Relaxed crystal structures

Ag3PO4 (C2), relaxed in r2SCAN:
{"group": "C2", "cell": {"a": 8.492, "b": 6.006, "c": 5.966, "beta": 134.36}, "sites": [["Ag", "2a", 0, 0, 0], ["Ag", "4c", 0.2483, -0.0451, -0.2505], ["P", "2b", 0, 0.4479, 0.5], ["O", "4c", 0.8542, 0.3005, 0.202], ["O", "4c", 0.1518, 0.5977, 0.5052]]}

Ag4P2O7 (P1), relaxed in r2SCAN:
{"group": "P1", "cell": {"a": 5.522, "b": 5.562, "c": 7.461, "alpha": 100.06, "beta": 68.77, "gamma": 120.47}, "sites": [["Ag", "1a", 0.973, 0.987, 0.04], ["Ag", "1a", 0.5584, 0.828, 0.7983], ["Ag", "1a", 0.3616, 1.172, 0.5047], ["Ag", "1a", 0.5541, 0.2597, 0.0743], ["P", "1a", 0.1645, 0.5905, 0.2541], ["P", "1a", 0.9735, 0.5206, 0.6709], ["O", "1a", 0.1907, 0.5364, 0.4516], ["O", "1a", 0.4521, 0.6189, 0.1025], ["O", "1a", 0.1439, 0.8585, 0.2788], ["O", "1a", 0.8915, 0.3311, 0.2249], ["O", "1a", 0.6831, 0.4789, 0.6658], ["O", "1a", 0.9503, 0.2814, 0.7614], ["O", "1a", 0.147, 0.8035, 0.7565]]}

Ag4P2O7 (Cm), relaxed in r2SCAN:
{"group": "Cm", "cell": {"a": 5.608, "b": 10.192, "c": 7.535, "beta": 116.13}, "sites": [["Ag", "4b", 0.405, 0.1749, 0.154], ["Ag", "4b", 0.8464, 0.1591, 0.8314], ["P", "2a", 1.0044, 0, 0.2842], ["P", "2a", 0.2704, 0, 0.7134], ["O", "2a", 0.2632, 0, 0.4969], ["O", "2a", 0.1293, 0, 0.1382], ["O", "4b", 0.8521, 0.1254, 0.2715], ["O", "2a", 0.9863, 0, 0.6874], ["O", "4b", 0.4256, 0.1229, 0.816]]}

Ni2P2O7 (P-31m), relaxed in r2SCAN:
{"group": "P-31m", "cell": {"a": 4.814, "c": 6.387}, "sites": [["Ni", "2c", "1/3", "2/3", 0], ["P", "2e", 0, 0, 0.2548], ["O", "1b", 0, 0, 0.5], ["O", "6k", 0.3051, 0, 0.1868]]}

Cd2P2O7 (P-31m), relaxed in r2SCAN:
{"group": "P-31m", "cell": {"a": 5.246, "c": 6.567}, "sites": [["Cd", "2c", "1/3", "2/3", 0], ["P", "2e", 0, 0, 0.261], ["O", "1b", 0, 0, 0.5], ["O", "6k", 0.28, 0, 0.1956]]}

Ag2P2O7 (C2/m), relaxed in r2SCAN:
{"group": "C2/m", "cell": {"a": 5.38, "b": 8.84, "c": 6.772, "beta": 100.74}, "sites": [["Ag", "4g", 0, 0.3115, 0], ["P", "4i", 0.0113, 0, 0.7336], ["O", "2c", 0, 0, 0.5], ["O", "4i", 0.2957, 0, 0.8309], ["O", "8j", 0.1243, 0.1428, 0.2198]]}

Pd2P2O7 (P-31m), relaxed in r2SCAN:
{"group": "P-31m", "cell": {"a": 5.077, "c": 6.592}, "sites": [["Pd", "2c", "1/3", "2/3", 0], ["P", "2e", 0, 0, 0.2618], ["O", "1b", 0, 0, 0.5], ["O", "6k", 0.2901, 0, 0.1979]]}

Pd2P2O7 (C2/m), relaxed in r2SCAN:
{"group": "C2/m", "cell": {"a": 7.389, "b": 6.78, "c": 6.671, "beta": 98.92}, "sites": [["Pd", "4e", 0.25, 0.25, 0], ["P", "4i", 0.5488, 0, 0.2805], ["O", "2d", 0.5, 0, 0.5], ["O", "4i", 0.3599, 0, 0.1337], ["O", "8j", 0.6481, 0.1913, 0.2566]]}

Pd3O2(P2O7) (C2/m), relaxed in r2SCAN:
{"group": "C2/m", "cell": {"a": 12.206, "b": 5.63, "c": 6.552, "beta": 102.4}, "sites": [["Pd", "2a", 0, 0, 0], ["Pd", "4e", 0.25, 0.25, 0], ["P", "4i", 0.4895, 0, 0.2567], ["O", "2d", 0.5, 0, 0.5], ["O", "4i", 0.1451, 0, 0.9023], ["O", "4i", 0.3622, 0, 0.1619], ["O", "8j", 0.5485, 0.2262, 0.2105]]}

Ru2P2O7 (P-31m), relaxed in r2SCAN:
{"group": "P-31m", "cell": {"a": 4.93, "c": 6.513}, "sites": [["Ru", "2c", "1/3", "2/3", 0], ["P", "2e", 0, 0, 0.2596], ["O", "1b", 0, 0, 0.5], ["O", "6k", 0.3001, 0, 0.1965]]}

Pd2P2O7 (C2/m), relaxed in PBEsol:
{"group": "C2/m", "cell": {"a": 7.513, "b": 6.704, "c": 6.64, "beta": 98.51}, "sites": [["Pd", "4e", 0.25, 0.25, 0], ["P", "4i", 0.5469, 0, 0.2773], ["O", "2d", 0.5, 0, 0.5], ["O", "4i", 0.3589, 0, 0.1321], ["O", "8j", 0.6442, 0.1954, 0.2536]]}
